Relaxed structures: amorphous SiO2/HfO2 with an oxide layer of 75% Ac and 25% Ta

Each slab has the added oxide between SiO2 below and HfO2 above. Learned potentials melted, quenched and relaxed it. DFT then relaxed only its middle, for up to 12 steps.

A slab (Ac6Hf24O110Si24Ta2), relaxed in r2SCAN:
166
Lattice="10.5 0 0 0 10.5 0 0 0 30" pbc="T T F"
O 3.696 0.195 5.327
O 1.957 2.213 5.365
O 0.95 10.071 5.414
O 6.264 9.827 5.528
O 7.103 7.134 5.701
O 8.821 9.131 5.71
Si 2.177 0.62 5.787
O 6.562 4.452 5.795
O 9.173 5.46 5.791
O 1.336 4.87 5.881
O 0.394 7.495 6.042
O 3.919 3.954 6.14
Si 5.102 0.3 6.184
Si 2.313 3.588 6.231
Si 7.601 5.665 6.238
Si 7.304 8.705 6.155
Si 10.387 9.056 6.198
O 5.554 1.892 6.304
Si 0.138 5.901 6.392
Si 5.445 3.518 6.598
O 2.238 0.575 7.396
O 10.259 9.547 7.741
O 4.855 10.169 7.668
O 2.057 3.175 7.779
O 6.982 8.707 7.769
O 7.612 5.646 7.86
O 0.058 5.784 8.007
O 5.776 3.847 8.188
Si 1.889 1.726 8.463
Si 5.565 8.991 8.534
O 4.657 7.613 8.573
O 0.335 1.472 8.86
O 1.991 7.291 8.875
Si 6.919 4.729 8.992
Si 10.296 10.442 9.069
Si 0.797 6.259 9.331
O 7.679 3.101 9.369
Si 3.359 7.733 9.543
O 8.785 0.528 9.558
O 2.687 1.451 9.895
O 5.735 5.444 9.958
O 3.239 9.309 9.978
O 5.991 9.474 9.993
O 10.134 7.137 10.058
O 1.365 5.075 10.21
O 8.111 5.324 10.186
Si 8.198 1.901 10.27
O 0.367 9.739 10.405
Si 3.107 0.17 10.832
Si 8.937 6.433 10.887
O 3.692 6.872 10.881
O 6.915 1.248 11.166
Si 4.92 5.785 11.25
Si 6.03 10.411 11.275
O 4.531 0.537 11.533
O 9.183 2.494 11.499
O 8.088 7.696 11.506
Si 0.583 9.724 12.027
Ac 1.352 3.7 12.062
O 4.258 4.602 12.079
O 2.115 10.354 12.082
O 9.774 5.823 12.195
O 5.709 6.81 12.34
O 0.752 8.153 12.537
O 6.314 9.389 12.511
Si 6.927 7.863 12.593
O 10.128 0.003 13.019
Si 8.647 2.942 13.032
O 7.492 4.03 13.024
Si 0.261 6.687 13.141
Ac 5.457 2.791 13.29
O 1.607 5.848 13.358
Ac 3.351 7.67 13.449
O 2.821 2.507 13.499
O 7.983 1.634 13.795
O 10.015 3.159 13.925
O 7.464 7.681 14.102
O 10.035 6.87 14.572
Hf 9.489 0.844 14.865
O 4.499 0.966 14.885
O 2.699 9.205 15.127
Ta 3.073 2.147 15.341
O 3.891 6.515 15.251
Ta 8.817 8.217 15.365
O 1.264 0.971 15.486
O 4.295 3.649 15.476
O 10.484 9.326 15.532
O 8.105 9.955 15.484
Si 1.484 9.867 15.93
O 1.798 3.551 16.257
Ac 10.181 4.629 16.38
Hf 3.301 5.189 16.501
O 9.136 1.956 16.557
O 8.545 7.201 16.844
Ac 4.702 9.804 16.916
O 1.495 6.149 17.133
O 3.621 1.505 17.213
O 1.817 9.854 17.485
O 6.402 0.96 17.862
O 4.467 5.766 17.901
Hf 8.155 1.878 18.297
O 6.39 8.264 18.329
Ac 1.367 1.658 18.477
O 9.908 3.387 18.621
Hf 4.875 2.047 18.834
O 3.279 3.392 18.826
O 10.129 8.585 18.761
O 6.668 3.248 18.876
Hf 1.172 7.187 18.86
O 3.179 8.032 18.882
Hf 8.245 7.516 18.957
O 9.791 6.044 19.101
Hf 5.101 7.019 19.281
O 9.205 0.662 19.417
O 4.119 0.3 19.45
O 7.023 6.043 19.566
O 1.604 5.541 19.989
O 1.398 0.111 20.303
Hf 10.209 4.421 20.327
Hf 3.092 9.383 20.439
Hf 3.075 4.321 20.545
Hf 10.12 9.671 20.488
Hf 6.521 4.364 20.555
O 4.74 5.437 20.578
O 4.898 2.88 20.79
O 1.29 3.113 20.784
O 1.293 8.155 20.785
O 8.495 8.332 20.768
O 8.407 3.662 20.888
O 4.741 8.24 20.875
O 3.089 1.148 22.434
O 6.594 1.148 22.435
O 10.092 1.147 22.436
O 3.097 6.399 22.435
O 6.598 6.398 22.431
O 10.094 6.397 22.433
O 3.098 3.675 22.635
O 6.6 3.676 22.632
O 10.097 3.676 22.633
O 3.097 8.927 22.629
O 6.595 8.926 22.626
O 10.097 8.925 22.629
Hf 1.346 2.564 22.92
Hf 4.849 2.565 22.919
Hf 8.347 2.563 22.921
Hf 1.347 7.814 22.916
Hf 4.846 7.814 22.914
Hf 8.346 7.814 22.914
Hf 3.098 5.149 24.021
Hf 10.097 5.149 24.021
Hf 6.6 5.153 24.019
Hf 3.095 10.401 24.019
Hf 6.595 10.398 24.018
Hf 10.095 10.4 24.019
O 1.344 1.195 24.393
O 4.843 1.196 24.391
O 8.345 1.196 24.395
O 1.346 4.003 24.448
O 4.85 4.006 24.445
O 8.348 4.007 24.445
O 1.348 6.445 24.389
O 4.849 6.446 24.388
O 8.347 6.449 24.392
O 1.346 9.255 24.441
O 4.846 9.254 24.442
O 8.344 9.255 24.438

A slab (Ac6Hf24O110Si24Ta2), relaxed in r2SCAN:
166
Lattice="10.5 0 0 0 10.5 0 0 0 30" pbc="T T F"
O 8.274 3.358 5.292
O 6.327 1.685 5.373
O 5.627 4.313 5.607
O 10.084 5.055 5.701
O 4.597 10.316 5.733
O 1.891 0.118 5.832
Si 6.782 3.162 5.863
O 0.167 2.249 6.006
Si 9.652 3.538 6.147
O 9.786 10.264 6.133
O 1.067 7.062 6.154
O 9.02 7.674 6.173
O 7.184 9.766 6.235
Si 5.993 0.391 6.301
O 3.303 5.57 6.448
O 3.271 8.268 6.373
Si 0.534 0.724 6.535
Si 10.114 6.482 6.511
Si 3.222 9.884 6.453
Si 8.67 9.215 6.663
Si 4.653 4.762 6.873
Si 2.508 6.942 6.865
O 6.888 3.154 7.492
O 4.352 3.371 7.709
O 9.363 3.619 7.731
O 5.704 0.952 7.825
O 5.41 5.811 7.838
O 3.261 10.345 8.005
O 9.987 6.098 8.103
O 0.81 0.624 8.165
Si 5.638 2.513 8.298
O 8.748 9.251 8.285
O 2.224 7.022 8.458
Si 9.175 4.836 8.77
O 6.569 7.898 8.783
O 7.698 5.417 9.034
Si 6.348 6.304 9.038
Si 2.168 0.381 9.055
Si 7.682 8.913 9.438
O 2.492 1.924 9.625
O 2.846 4.598 9.662
Si 2.372 6.162 9.809
O 5.652 2.507 9.882
O 9.684 4.353 10.224
O 7.087 10.235 10.166
O 2.008 9.889 10.312
Si 2.629 3.232 10.564
O 5.908 6.046 10.605
O 0.981 6.155 10.633
O 8.456 8.067 10.596
O 3.428 6.954 10.72
O 4.197 0.434 11.115
Si 5.016 1.816 11.21
Si 0.281 4.841 11.3
O 1.353 3.623 11.497
Si 7.487 0.39 11.644
O 3.891 2.974 11.63
O 8.919 1.02 11.739
Si 2.826 10.255 11.708
O 6.292 1.423 12.111
Si 6.156 5.963 12.209
Si 8.253 8.157 12.188
Si 3.472 7.297 12.286
O 3.303 8.868 12.439
O 7.468 9.511 12.624
O 1.947 0.63 12.664
O 10.219 5.34 12.721
O 7.48 6.822 12.682
O 4.858 6.723 12.905
O 9.723 8.214 12.884
O 6.235 4.575 12.988
O 2.369 6.394 13.121
Ac 10.264 0.467 13.687
Ta 0.578 7.11 13.703
Ac 8.483 4.265 14.37
Ac 3.933 4.502 14.443
O 7.87 1.847 14.502
O 1.415 8.519 14.465
O 0.061 2.621 14.705
O 10.265 6.444 15.177
O 2.027 4.044 15.819
O 0.538 10.366 15.931
O 7.456 5.818 15.961
O 8.57 10.378 16.022
Si 0.696 3.144 16.085
O 6.26 3.127 16.108
Ta 7.278 1.338 16.177
O 4.618 5.718 16.254
O 3.321 0.017 16.395
Hf 1.977 9.155 16.516
O 10.058 4.213 16.638
O 2.151 7.071 16.623
O 6.011 10.496 16.671
Ac 7.633 8.151 16.802
Hf 0.532 5.901 17.122
Hf 6.332 4.755 17.201
O 0.844 2.11 17.349
Hf 10.012 0.388 17.562
O 8.38 1.906 17.648
Hf 4.439 0.104 18.026
Hf 3.651 6.41 17.994
O 9.61 6.831 18.037
O 5.748 7.387 18.207
O 0.939 9.541 18.258
O 3.318 8.64 18.395
O 4.722 4.591 18.458
O 1.876 5.307 18.519
O 8.703 9.499 18.495
O 7.65 4.386 18.705
O 5.151 1.844 18.778
O 2.854 0.659 19.589
O 9.985 1.111 19.636
Hf 8.454 2.712 19.627
Ac 1.811 2.982 19.555
O 5.445 9.978 19.684
Hf 2.022 9.436 20.027
O 4.067 6.368 20.073
Hf 5.434 7.949 20.17
Ac 8.962 6.188 20.325
O 7.488 1.03 20.438
O 10.009 3.741 20.403
Hf 5.295 4.748 20.372
Hf 8.854 9.991 20.391
Hf 5.511 1.324 20.618
O 6.63 6.236 20.578
O 0.081 8.837 20.845
O 3.92 3.22 20.914
O 6.805 3.294 20.888
O 7.338 8.656 20.9
O 3.6 8.69 20.982
O 1.844 4.839 22.541
O 5.345 4.844 22.542
O 8.836 4.844 22.543
O 1.843 10.088 22.536
O 5.345 10.092 22.538
O 8.835 10.093 22.537
O 1.847 2.313 22.732
O 5.348 2.315 22.737
O 8.846 2.317 22.735
O 1.846 7.562 22.734
O 5.346 7.565 22.738
O 8.845 7.565 22.735
Hf 0.097 3.428 23.023
Hf 3.597 3.429 23.023
Hf 7.096 3.433 23.026
Hf 0.097 8.677 23.019
Hf 3.598 8.678 23.02
Hf 7.096 8.682 23.023
Hf 1.847 0.841 24.119
Hf 5.347 0.842 24.123
Hf 8.845 0.843 24.122
Hf 1.846 6.092 24.124
Hf 5.347 6.093 24.127
Hf 8.845 6.094 24.127
O 0.098 1.988 24.548
O 3.596 1.988 24.549
O 7.098 1.99 24.55
O 0.095 4.798 24.494
O 3.596 4.798 24.497
O 7.094 4.8 24.505
O 0.097 7.24 24.549
O 0.094 10.047 24.489
O 3.596 10.047 24.491
O 7.095 10.049 24.499
O 3.596 7.24 24.551
O 7.098 7.241 24.552

A slab (Ac6Hf24O110Si24Ta2), relaxed in r2SCAN:
166
Lattice="10.5 0 0 0 10.5 0 0 0 30" pbc="T T F"
O 10.432 10.447 5.106
O 2.629 0.649 5.207
O 0.204 5.222 5.205
O 7.85 9.579 5.23
O 2.8 4.302 5.324
O 0.784 2.546 5.385
O 5.471 4.987 5.436
O 8.093 5.905 5.395
O 6.049 7.687 5.589
O 9.876 7.841 5.558
O 5.212 10.276 5.603
Si 1.084 0.961 5.688
Si 1.238 4.073 5.786
Si 9.383 9.387 5.8
O 4.524 2.376 5.92
Si 6.55 6.152 5.902
Si 9.622 6.257 5.905
Si 4.257 4.004 6.019
Si 6.425 9.243 5.987
Si 4.026 0.804 6.076
O 1.032 0.646 7.276
O 1.184 4.244 7.397
O 9.28 9.691 7.405
O 6.723 6.075 7.497
O 9.85 6.064 7.524
O 3.598 0.367 7.609
O 4.113 4.438 7.577
O 6.734 9.429 7.59
Si 2.177 0.593 8.398
O 7.815 1.216 8.444
Si 0.467 5.274 8.418
Si 8.024 10.09 8.353
O 7.815 3.881 8.561
O 5.628 2.714 8.723
Si 7.141 5.347 8.876
Si 4.701 4.01 9.023
Si 7.146 2.497 9.086
O 2.143 1.938 9.286
O 1.461 6.215 9.295
O 10.228 4.337 9.496
O 2.084 9.906 9.492
O 5.714 5.14 9.629
O 7.948 9.682 9.911
O 8.177 5.981 9.973
O 3.662 3.748 10.207
O 10.32 9.341 10.478
Si 9.42 5.132 10.629
O 7.098 2.364 10.71
Si 2.744 2.479 10.698
Si 1.508 6.435 10.946
Si 1.378 9.465 10.884
Si 9.027 10.057 11.055
O 9.339 1.192 11.232
O 1.895 7.983 11.255
O 3.777 1.401 11.388
O 10.43 6.124 11.395
O 8.897 3.96 11.645
Si 8.324 2.402 11.727
O 1.704 2.917 11.807
O 2.585 5.681 11.806
O 1.495 10.277 12.262
O 8.559 9.563 12.496
Si 4.221 1.29 12.951
O 8.135 2.226 13.291
Ac 4.075 4.851 13.335
O 4.963 10.414 13.342
O 5.107 2.57 13.412
O 6.249 6.201 13.434
Ac 0.533 1.799 13.544
O 9.259 7.331 13.916
Si 8.602 8.752 13.922
O 2.95 1.242 14.033
O 0.202 4.242 14.009
Ac 8.414 5.04 14.07
Ac 2.79 9.004 14.207
O 6.973 8.718 14.29
Si 6.163 7.319 14.599
Ac 6.712 0.894 14.856
O 2.3 5.893 14.983
O 4.63 7.57 14.971
O 9.151 9.89 14.964
O 1.999 3.138 15.595
Ta 1.028 4.724 15.633
O 9.563 2.067 15.795
O 7.285 3.442 15.839
O 4.91 4.895 15.791
O 7.139 6.688 15.809
O 1.222 0.377 15.956
Hf 3.047 1.492 16.149
O 3.683 10.115 16.221
O 9.647 4.904 16.305
O 4.979 2.105 16.413
O 1.908 8.115 16.447
Hf 9.771 0.281 16.697
Ta 5.705 3.751 16.981
Hf 8.829 3.308 17.185
Ac 3.571 6.53 17.197
O 7.768 0.321 17.35
Si 7.205 6.852 17.438
O 1.445 4.944 17.628
Hf 2.193 9.582 17.641
O 5.931 7.802 17.761
O 7.028 5.297 17.978
O 8.477 7.637 18.056
O 2.665 1.23 18.192
O 9.688 1.767 18.334
O 4.435 4.226 18.344
O 0.277 9.897 18.263
O 7.04 2.873 18.401
O 3.52 8.653 18.788
O 9.324 4.226 19.099
O 5.369 0.329 19.346
Hf 7.469 0.801 19.277
Hf 0.718 4.907 19.491
Hf 5.317 8.429 19.581
O 10.459 6.726 19.719
Hf 0.326 0.941 19.794
O 5.047 6.495 19.769
Hf 3.663 1.082 19.944
Hf 9.038 8.014 19.902
Hf 7.628 4.206 19.99
O 2.416 5.865 20.087
Hf 4.133 4.843 20.225
O 7.12 9.324 20.155
O 9.204 10.329 20.212
O 1.253 2.834 20.269
O 1.988 10.279 20.281
O 3.934 2.848 20.609
O 7.846 6.405 20.559
O 7.74 2.363 20.694
O 5.529 8.275 21.715
O 5.659 4.804 21.754
O 0.461 4.778 21.855
O 0.406 8.121 21.944
O 0.441 1.026 21.958
O 5.747 1.179 22.038
O 3.013 4.682 22.04
O 2.936 8.144 21.981
O 2.953 1.026 22.126
Hf 2.113 2.89 22.268
O 8.208 4.383 22.33
Hf 1.906 6.345 22.287
Hf 6.939 9.839 22.274
Hf 1.824 9.841 22.351
Hf 7.149 6.209 22.457
O 8.184 8.235 22.501
O 8.258 0.751 22.926
Hf 7.06 2.688 23.416
Hf 4.423 8.117 23.395
Hf 9.787 4.569 23.514
Hf 4.542 4.818 23.549
Hf 4.475 0.931 23.648
Hf 10.02 1.231 23.647
Hf 9.845 7.91 23.552
O 3.699 2.895 23.718
O 0.783 2.894 23.794
O 5.771 6.647 23.831
O 5.718 9.654 23.844
O 0.592 6.321 23.856
O 3.279 6.435 23.885
O 8.652 6.261 23.975
O 0.191 9.805 24
O 3.168 9.778 23.957
O 6.231 4.174 24.336
O 8.87 2.841 24.356
O 6 1.621 24.656

A slab (Ac6Hf24O110Si24Ta2), relaxed in r2SCAN:
166
Lattice="10.5 0 0 0 10.5 0 0 0 30" pbc="T T F"
O 8.019 7.15 5.363
O 6.321 9.27 5.468
O 5.318 6.712 5.614
O 8.17 0.663 5.818
O 4.869 4.063 5.755
Si 6.573 7.713 5.941
O 5.598 1.404 5.99
O 0.346 6.641 6.01
O 3.066 2.214 6.168
Si 6.651 0.181 6.255
O 2.818 5.676 6.261
O 0.367 1.914 6.406
Si 4.449 5.534 6.355
Si 9.285 6.987 6.401
Si 4.62 2.615 6.488
O 8.524 3.012 6.587
Si 9.27 1.555 6.683
O 1.88 10.378 6.733
Si 1.857 1.486 6.965
Si 1.638 6.504 7.012
O 9.398 8.479 7.054
O 8.886 5.684 7.284
O 2.342 7.92 7.332
O 6.735 7.722 7.561
Si 8.494 4.187 7.7
O 6.513 10.289 7.853
O 9.37 0.597 8.006
O 4.791 5.529 7.95
Si 1.972 9.331 7.966
O 4.869 2.918 8.089
Si 9.541 9.507 8.31
O 7.057 4.287 8.4
O 1.124 5.967 8.478
O 2.27 1.735 8.553
O 9.59 3.572 8.728
Si 5.484 4.293 8.745
Si 6.81 8.898 8.67
O 0.569 9.319 8.803
O 3.149 9.835 8.959
O 8.334 9.052 9.28
Si 2.899 0.756 9.719
Si 0.903 6.043 10.048
O 5.903 8.683 9.976
O 4.366 1.028 10.33
Si 9.931 3.666 10.341
O 5.198 4.447 10.283
O 9.983 6.729 10.453
O 0.815 4.492 10.551
O 2.191 6.81 10.618
O 1.797 0.734 10.902
O 10.065 2.238 11.09
O 7.348 6.817 11.113
O 8.797 4.552 11.211
Si 6.109 7.839 11.348
Si 8.825 6.235 11.521
O 4.664 7.158 11.576
Si 5.105 1.369 11.727
O 6.65 1.692 11.741
Si 4.807 4.309 11.813
Si 0.548 1.125 11.858
Si 3.163 6.658 11.888
O 4.292 2.765 12.121
O 3.39 5.054 12.186
O 10.194 10.426 12.454
O 6.384 8.766 12.668
O 4.71 0.316 12.932
O 5.927 4.683 12.853
O 9.194 6.603 13.022
O 2.451 7.346 13.128
O 1.23 1.931 13.153
Ac 7.715 3.134 13.313
Si 5.463 9.605 13.746
Ac 9.862 8.769 14.217
Ac 3.518 3.339 14.439
O 4.317 8.703 14.436
Si 0.6 1.675 14.672
O 9.619 2.336 14.784
O 5.854 2.73 14.946
O 6.441 10.155 14.926
Ta 3.004 7.345 15.049
O 0.795 0.166 15.172
O 3.161 5.528 15.193
O 1.337 8.053 15.49
O 1.54 2.638 15.61
O 7.714 4.54 15.792
Ac 10.191 4.013 16.624
O 8.829 9.428 16.553
Hf 6.289 3.322 16.724
O 9.434 6.874 16.772
O 3.568 7.81 16.82
O 6.498 7.907 16.918
Hf 6.847 9.882 16.873
O 4.195 3.221 16.957
Hf 7.574 6.2 17.015
Ac 2.396 9.935 16.992
O 7.147 1.673 17.483
O 6.062 5.104 17.833
O 1.697 4.612 18.023
O 5.035 10.234 18.026
O 2.09 1.582 18.155
Hf 9.567 8.358 18.204
O 8.673 4.784 18.295
Ta 3.02 3.213 18.413
O 9.822 2.231 18.546
Ac 4.609 7.028 18.824
O 0.623 9.813 18.802
O 7.997 10 18.821
O 0.696 7.143 18.946
O 7.913 7.202 19.113
Hf 8.082 1.6 19.323
O 3.88 4.648 19.511
O 3.061 8.943 19.523
O 4.373 2.183 19.582
Hf 0.822 1.398 19.805
O 7.09 3.304 19.993
Hf 1.109 5.254 19.952
Hf 7.972 5.267 20.027
Hf 4.513 10.407 19.966
O 1.59 3.246 20.101
O 5.715 8.654 20.29
Hf 1.246 8.469 20.36
O 9.644 8.56 20.471
Hf 7.633 9.051 20.515
Hf 5.167 3.717 20.614
O 2.568 0.646 20.742
O 6.435 0.644 20.674
O 9.541 0.983 20.738
O 6.095 5.674 20.737
O 2.414 6.51 20.741
O 9.786 5.645 20.752
O 0.93 9.951 22.35
O 0.934 4.7 22.355
O 4.43 4.702 22.358
O 7.939 4.704 22.357
O 4.439 9.952 22.351
O 7.934 9.954 22.35
O 0.938 1.979 22.538
O 4.433 1.98 22.543
O 7.936 1.979 22.544
O 0.935 7.226 22.548
O 4.434 7.228 22.545
O 7.933 7.228 22.546
Hf 2.684 0.862 22.829
Hf 6.184 0.863 22.831
Hf 9.686 0.86 22.83
Hf 2.684 6.109 22.84
Hf 6.183 6.112 22.837
Hf 9.684 6.11 22.84
Hf 0.937 3.444 23.936
Hf 4.434 3.445 23.938
Hf 7.937 3.445 23.936
Hf 0.934 8.695 23.935
Hf 4.435 8.697 23.934
Hf 7.934 8.7 23.935
O 2.68 4.735 24.314
O 6.185 4.738 24.308
O 9.689 4.738 24.314
O 2.682 9.986 24.297
O 6.186 9.991 24.306
O 9.683 9.989 24.305
O 2.684 2.292 24.363
O 6.184 2.298 24.359
O 9.688 2.295 24.357
O 2.687 7.546 24.366
O 6.183 7.549 24.363
O 9.682 7.548 24.363

A slab (Ac6Hf24O110Si24Ta2), relaxed in r2SCAN:
166
Lattice="10.5 0 0 0 10.5 0 0 0 30" pbc="T T F"
O 5.676 0.878 5.228
O 5.989 3.707 5.36
O 4.788 8.552 5.444
O 7.83 5.786 5.636
O 5.156 6.067 5.991
Si 5.198 10.013 6.047
Si 5.959 2.256 6.111
Si 6.423 5.077 6.137
O -0.001 6.681 6.083
O 2.629 6.923 6.123
Si 4.192 7.309 6.35
O 2.158 2.069 6.505
O 1.403 4.589 6.5
Si 8.938 6.659 6.491
O 8.448 8.192 6.484
O 8.978 0.225 6.719
O 7.445 2.252 6.734
O 3.774 10.405 6.717
Si 1.363 6.176 6.823
O 10.113 2.678 7.026
O 6.44 9.789 7.069
O 4.737 2.256 7.211
Si 1.163 3.161 7.186
Si 3.377 1.341 7.301
Si 8.837 1.728 7.331
Si 8.029 9.513 7.276
O 6.666 4.734 7.731
O 4.245 7.67 7.948
O 8.926 6.031 8.001
O 1.363 6.406 8.451
O 6.693 7.176 8.572
O 1.645 3.34 8.742
Si 7.486 5.762 8.685
O 2.813 1.052 8.798
O 8.643 1.626 8.939
O 8.263 9.516 8.887
Si 5.213 7.354 9.188
O 4.763 5.791 9.46
Si 2.449 2.367 9.726
Si 8.561 0.266 9.906
Si 1.261 6.438 10.068
O 7.458 5.283 10.226
O 3.64 3.35 10.285
O 1.06 8.008 10.549
O 5.072 8.265 10.461
Si 3.978 4.938 10.571
O 0.085 5.529 10.622
O 2.624 5.805 10.832
O 9.816 10.167 10.763
O 1.506 1.8 10.889
O 7.419 0.76 10.979
Si 6.774 4.794 11.627
Si 0.177 8.977 11.554
O 5.144 4.871 11.743
O 4.263 10.322 11.748
O 7.342 3.284 11.786
Si 5.109 8.943 11.904
Si 7.124 1.747 12.228
Si 1.462 1.081 12.325
O 1.304 9.966 12.321
O 9.83 8.035 12.548
O 6.556 9.132 12.531
Ac 9.927 5.541 12.787
O 7.439 5.689 12.805
O 5.627 1.693 12.876
Si 4.288 0.827 13.009
O 2.855 1.568 13.054
O 0.242 1.739 13.124
O 4.302 8.075 13.063
O 8.154 1.454 13.451
Si 9.514 2.032 14.114
Ac 6.97 7.639 14.242
O 1.816 7.69 14.333
O 4.279 10.478 14.434
O 9.585 3.598 14.505
Ta 3.437 8.68 14.728
O 10.103 6.314 15.223
O 9.656 1.385 15.597
Si 0.825 7.301 15.564
O 4.732 7.827 15.744
O 5.159 3.329 15.927
O 1.557 3.489 16.33
O 7.854 8.518 16.272
O 2.657 9.481 16.261
O 0.188 8.537 16.427
Hf 10.048 3.269 16.663
O 1.845 6.656 16.692
O 6.516 6.175 16.786
O 8.063 4.094 16.855
Ac 4.009 1.233 17.021
Ac 8.437 0.066 17.25
Ta 6.128 4.216 17.179
Ac 8.833 6.601 17.445
Hf 2.338 4.822 17.556
O 4.347 5.385 17.625
Hf 5.142 7.41 17.743
Hf 1.524 8.72 17.965
O 9.802 1.978 18.132
O 6.059 2.344 18.084
O 5.627 9.466 18.142
O 0.137 4.686 18.184
O 3.103 3.008 18.464
O 2.492 10.372 18.613
O 3.263 7.736 18.791
O 0.404 7.185 18.95
O 10.135 9.572 18.988
O 6.529 4.525 19.237
O 6.502 7.448 19.379
O 2.345 5.212 19.647
O 7.549 0.661 19.701
Hf 6.429 2.408 20.059
Hf 6.318 9.543 20.067
O 4.972 0.764 20.227
Hf 0.169 5.263 20.213
O 8.857 6.269 20.285
Ac 9.985 1.405 20.427
Hf 2.918 3.295 20.367
Hf 10.07 8.175 20.499
Hf 3.139 10.374 20.487
O 2.077 1.494 20.638
Hf 6.675 5.857 20.626
Hf 3.025 6.974 20.676
O 4.746 6.119 20.908
O 8.148 3.157 20.974
O 4.808 3.323 21.027
O 0.936 3.601 21.033
O 4.525 8.796 21.014
O 8.19 8.859 21.007
O 1.489 9.024 20.954
O 1.06 6.63 21.316
O 2.98 4.977 22.652
O 6.477 4.981 22.652
O 9.971 4.981 22.653
O 2.979 10.227 22.653
O 6.478 10.231 22.654
O 9.971 10.232 22.654
O 2.983 2.452 22.844
O 6.484 2.454 22.85
O 2.984 7.702 22.846
O 9.983 2.456 22.85
O 6.484 7.705 22.85
O 9.982 7.706 22.85
Hf 1.233 3.568 23.136
Hf 4.733 3.569 23.137
Hf 8.232 3.571 23.139
Hf 1.234 8.818 23.137
Hf 4.734 8.819 23.138
Hf 8.232 8.822 23.141
Hf 2.983 0.982 24.237
Hf 6.483 0.984 24.24
Hf 9.982 0.985 24.239
Hf 2.984 6.231 24.235
Hf 6.483 6.232 24.238
Hf 9.982 6.235 24.238
O 1.23 4.939 24.605
O 4.733 4.938 24.608
O 8.228 4.941 24.611
O 1.23 10.189 24.607
O 4.734 10.189 24.609
O 8.228 10.192 24.614
O 1.236 2.13 24.663
O 4.731 2.131 24.664
O 8.234 2.134 24.665
O 1.236 7.38 24.663
O 4.732 7.38 24.664
O 8.234 7.383 24.666
